Relaxed surfaces of ScTiRu2 (Fm-3m)

Miller indices refer to the conventional cell with roughly a = 6.2 Å. A slab's termination, or an adsorbate's site, needn't be the most stable one. Unless it was free, the lattice is the bulk crystal's, which may come from another functional.

A (110) slab (14 Ru, 7 Sc and 7 Ti atoms), relaxed in PBEsol:
28
Lattice="4.3855 0 0 0 6.2021 0 0 0 28.0565" pbc="T T F"
Sc 0 0 7.273
Ru 2.193 1.586 7.55
Ru 2.193 4.617 7.55
Ti 0 3.101 7.657
Ti 2.193 0 9.561
Ru 0 1.532 9.618
Ru 0 4.67 9.618
Sc 2.193 3.101 9.703
Sc 0 0 11.82
Ru 2.193 1.543 11.837
Ru 2.193 4.659 11.837
Ti 0 3.101 11.865
Ti 2.193 0 14.028
Ru 0 1.55 14.028
Sc 2.193 3.101 14.028
Ru 0 4.652 14.028
Sc 0 0 16.236
Ru 2.193 1.543 16.219
Ti 0 3.101 16.192
Ru 2.193 4.659 16.219
Ru 0 1.532 18.439
Sc 2.193 3.101 18.354
Ru 0 4.67 18.439
Ti 2.193 0 18.496
Ti 0 3.101 20.4
Ru 2.193 1.586 20.507
Ru 2.193 4.617 20.507
Sc 0 0 20.783

A (331) slab (32 Ru, 16 Sc and 16 Ti atoms), relaxed in PBEsol:
64
Lattice="4.3855 0 0 0 19.116 0 0 0 26.2828" pbc="T T F"
Sc 0 0.116 7.515
Ru 2.193 17.659 7.979
Ru 0 7.995 8.061
Ti 2.193 6.632 8.419
Ti 0 16.173 8.361
Sc 2.193 3.449 8.649
Ru 2.193 14.662 8.608
Ru 0 5.081 8.65
Sc 0 13.026 8.695
Ru 0 1.977 9.258
Ru 2.193 11.527 9.273
Ti 2.193 0.488 9.635
Ti 0 9.977 9.628
Ru 2.193 8.57 9.945
Ru 0 18.132 9.95
Sc 0 7.033 10.406
Sc 2.193 16.605 10.364
Ru 0 15.07 10.627
Ru 2.193 5.517 10.654
Ti 0 4.013 10.928
Ti 2.193 13.553 10.903
Ru 2.193 2.549 11.306
Ru 0 12.091 11.299
Sc 0 1.033 11.729
Sc 2.193 10.589 11.693
Ru 0 9.072 12.084
Ru 2.193 18.634 12.082
Ti 2.193 7.543 12.493
Ti 0 17.102 12.47
Ru 0 6.025 12.831
Ru 2.193 15.589 12.795
Sc 0 14.089 13.12
Sc 2.193 4.523 13.162
Ru 0 3.024 13.488
Ru 2.193 12.588 13.452
Ti 2.193 1.511 13.812
Ti 0 11.07 13.79
Ru 2.193 9.54 14.199
Ru 0 19.095 14.201
Sc 0 8.024 14.59
Sc 2.193 17.58 14.554
Ru 2.193 6.522 14.984
Ru 0 16.064 14.977
Ti 0 5.06 15.38
Ti 2.193 14.6 15.355
Ru 0 13.096 15.629
Ru 2.193 3.543 15.656
Sc 0 2.008 15.919
Sc 2.193 11.58 15.877
Ru 2.193 0.481 16.333
Ru 0 10.043 16.337
Ti 0 18.125 16.648
Ti 2.193 8.636 16.655
Ru 0 7.086 17.01
Ru 2.193 16.636 17.025
Sc 2.193 5.587 17.588
Ru 2.193 13.532 17.632
Sc 0 15.164 17.633
Ru 0 3.951 17.675
Ti 2.193 2.44 17.922
Ti 0 11.981 17.864
Ru 2.193 10.617 18.222
Ru 0 0.954 18.303
Sc 2.193 18.497 18.768

A (111) slab (16 Ru, 8 Sc and 8 Ti atoms), relaxed in PBEsol with the first 14 atoms held:
32
Lattice="4.3855 0 0 0 7.5959 0 0 0 29.223" pbc="T T F"
Ti 2.193 1.266 11.926
Ti 0 5.064 11.926
Ru 0 0 12.821
Ru 2.193 3.798 12.821
Sc 0 2.532 13.716
Sc 2.193 6.33 13.716
Ru 2.193 1.266 14.612
Ru 0 5.064 14.612
Ti 0 0 15.507
Ti 2.193 3.798 15.507
Ru 0 2.532 16.402
Ru 2.193 6.33 16.402
Sc 2.193 1.266 17.297
Sc 0 5.064 17.297
Ru 0 7.545 7.721
Ti 0 2.465 8.496
Ti 2.193 6.469 8.475
Ru 2.193 1.295 9.215
Ru 0 5.067 9.232
Sc 2.193 3.829 10.07
Sc 0 7.587 10.206
Ru 0 2.538 10.986
Ru 2.193 6.331 11.021
Ru 0 0.009 18.215
Ru 2.193 3.781 18.241
Ti 0 2.571 19.034
Ti 2.193 6.293 19.079
Ru 2.193 1.26 19.94
Ru 0 5.041 19.998
Sc 0 0.103 20.928
Sc 2.193 3.684 20.927
Ru 2.193 6.285 21.37

A (311) slab (28 Ru, 14 Sc and 14 Ti atoms), relaxed in PBEsol with the first 22 atoms held:
56
Lattice="7.5959 0 0 2.532 8.3976 0 0 0 27.9899" pbc="T T F"
Sc 0 0 11.657
Sc 1.266 4.199 11.657
Ru 5.064 0.763 12.125
Ru 6.33 4.962 12.125
Ti 2.532 1.527 12.592
Ti 3.798 5.726 12.592
Ru 7.596 2.29 13.06
Ru 8.862 6.489 13.06
Sc 5.064 3.054 13.527
Sc 6.33 7.252 13.527
Ru 2.532 3.817 13.995
Ru 3.798 8.016 13.995
Ti 6.33 0.382 14.462
Ti 7.596 4.581 14.462
Ru 3.798 1.145 14.93
Ru 5.064 5.344 14.93
Sc 1.266 1.909 15.397
Sc 2.532 6.107 15.397
Ru 6.33 2.672 15.865
Ru 7.596 6.871 15.865
Ti 3.798 3.435 16.332
Ti 5.064 7.634 16.332
Ru 3.764 5.72 7.746
Sc 8.896 6.487 7.82
Sc 7.571 2.28 7.934
Ru 5.206 3.115 8.575
Ru 6.368 7.143 8.587
Ti 2.556 3.949 8.971
Ti 3.771 7.89 8.98
Ru 6.4 0.346 9.268
Ru 7.695 4.564 9.263
Sc 3.826 1.136 9.615
Sc 5.131 5.319 9.861
Ru 1.278 1.903 10.168
Ru 2.516 6.115 10.269
Ti 6.321 2.64 10.708
Ti 7.591 6.906 10.698
Ru 3.786 3.411 11.191
Ru 5.061 7.661 11.196
Ru 1.31 4.205 16.827
Ru 2.565 8.372 16.827
Sc 5.086 0.771 17.214
Sc 6.348 4.945 17.186
Ru 2.559 1.519 17.766
Ru 3.841 5.713 17.82
Ti 7.608 2.268 18.186
Ti 8.783 6.553 18.189
Ru 5.058 3.037 18.726
Ru 6.334 7.263 18.727
Sc 2.53 3.889 19.24
Sc 3.735 7.965 19.255
Ru 6.275 0.426 19.478
Ru 7.497 4.556 19.483
Ti 3.759 1.16 19.851
Ti 5.34 5.264 19.879
Ru 1.14 1.961 20.221

A (211) slab (18 Ru, 9 Sc and 9 Ti atoms), relaxed in PBEsol:
36
Lattice="4.3855 0 0 0 10.7423 0 0 0 25.0279" pbc="T T F"
Sc 0 0.068 7.397
Ru 0 2.73 7.65
Ti 0 5.317 7.686
Ru 0 8.104 7.682
Sc 2.193 7.219 8.633
Ru 2.193 4.476 8.694
Ru 2.193 9.938 8.669
Ti 2.193 1.823 8.769
Ti 0 8.949 9.943
Ru 0 0.881 9.957
Ru 0 6.235 9.959
Sc 0 3.555 10.059
Ru 2.193 8.028 11.219
Sc 2.193 10.718 11.223
Ru 2.193 2.671 11.269
Ti 2.193 5.386 11.253
Ti 0 1.79 12.514
Ru 0 4.487 12.528
Sc 0 7.162 12.514
Ru 0 9.837 12.5
Ru 2.193 0.909 13.759
Sc 2.193 3.605 13.805
Ru 2.193 6.295 13.809
Ti 2.193 8.938 13.775
Sc 0 0.026 14.969
Ru 0 2.7 15.071
Ti 0 5.374 15.085
Ru 0 8.088 15.069
Ti 2.193 1.758 16.258
Ru 2.193 9.847 16.334
Ru 2.193 4.385 16.359
Sc 2.193 7.104 16.395
Ru 0 6.219 17.346
Ti 0 9.006 17.342
Ru 0 0.851 17.378
Sc 0 3.512 17.631
